Relaxed surfaces of RaSn2O5 (C2/c)

Miller indices refer to the conventional cell with roughly a = 5.4 Å, b = 16.1 Å, c = 13.2 Å, beta = 110.0°. A slab's termination, or an adsorbate's site, needn't be the most stable one. Unless it was free, the lattice is the bulk crystal's, which may come from another functional.

A (001) slab (20 O, 4 Ra and 8 Sn atoms), relaxed in r2SCAN:
32
Lattice="5.4176 0 0 2.7088 8.0589 0 0 0 27.5541" pbc="T T F"
Ra 4.746 6.261 8.184
O 3.815 4.414 9.538
O 6.956 6.245 9.463
O 3.935 1.351 9.634
O 1.259 3.01 9.615
O 3.869 8.033 9.647
Sn 4.851 3.016 10.57
Sn 2.14 1.406 10.691
Sn 2.122 4.666 10.711
Sn 7.542 7.797 10.722
O 5.747 1.409 11.73
O 3.081 3.03 11.718
O 5.804 4.364 11.745
O 3.164 0.11 11.895
O 2.692 6.23 11.911
Ra 4.956 6.193 13.432
Ra 4.235 1.866 14.123
O 1.081 1.829 15.643
O 6.026 7.949 15.659
O 3.387 3.694 15.809
O 6.109 5.029 15.836
O 3.444 6.65 15.824
Sn 1.649 0.261 16.832
Sn 1.651 3.393 16.843
Sn 7.051 6.653 16.863
Sn 4.34 5.043 16.984
O 5.322 0.026 17.907
O 2.514 5.049 17.94
O 5.256 6.708 17.92
O 5.376 3.645 18.016
O 2.235 1.813 18.091
Ra 4.445 1.797 19.37

A (001) slab (40 O, 8 Ra and 16 Sn atoms), relaxed in r2SCAN with the first 34 atoms held:
64
Lattice="5.4176 0 0 2.7088 8.0589 0 0 0 39.9443" pbc="T T F"
Ra 4.976 6.236 13.399
Ra 4.215 1.822 14.155
O 1.013 1.78 15.679
O 6.012 7.938 15.716
O 3.313 3.662 15.766
O 6.119 5.022 15.821
O 3.43 6.638 15.826
Sn 1.621 0.24 16.875
Sn 1.621 3.34 16.875
Sn 4.329 4.987 16.875
Sn 7.038 6.629 16.875
O 2.54 5.022 17.929
O 5.229 6.638 17.923
O 5.346 3.662 17.983
O 8.064 7.938 18.033
O 2.229 1.78 18.07
Ra 4.443 1.822 19.594
Ra 3.683 6.236 20.35
O 0.062 0.121 21.911
O 5.898 6.279 21.874
O 2.897 1.421 22.022
O 5.586 3.036 22.016
O 2.78 4.397 21.962
Sn 1.088 1.43 23.07
Sn 3.797 3.072 23.07
Sn 6.506 4.719 23.07
Sn 6.506 7.818 23.07
O 4.697 1.421 24.118
O 2.008 3.036 24.124
O 2.114 0.121 24.228
O 4.814 4.397 24.178
O 7.114 6.279 24.265
Ra 3.911 6.236 25.789
Ra 3.151 1.822 26.545
Ra 4.765 6.29 8.179
O 3.838 4.446 9.538
O 6.979 6.28 9.453
O 1.182 0.009 9.638
O 3.956 1.387 9.629
O 1.276 3.044 9.612
Sn 4.87 3.048 10.578
Sn 2.159 1.443 10.685
Sn 2.144 4.7 10.704
Sn 7.564 7.834 10.708
O 5.766 1.44 11.729
O 3.1 3.062 11.717
O 5.825 4.408 11.737
O 3.183 0.14 11.88
O 2.71 6.269 11.901
O 5.417 1.79 28.043
O 4.944 7.919 28.064
O 2.301 3.651 28.208
O 5.027 4.997 28.228
O 2.36 6.619 28.216
Sn 0.563 0.225 29.236
Sn 5.983 3.359 29.241
Sn 5.967 6.616 29.26
Sn 3.256 5.011 29.366
O 6.85 5.014 30.332
O 4.17 6.672 30.316
O 6.944 8.049 30.307
O 4.289 3.613 30.406
O 1.147 1.779 30.492
Ra 3.361 1.769 31.765
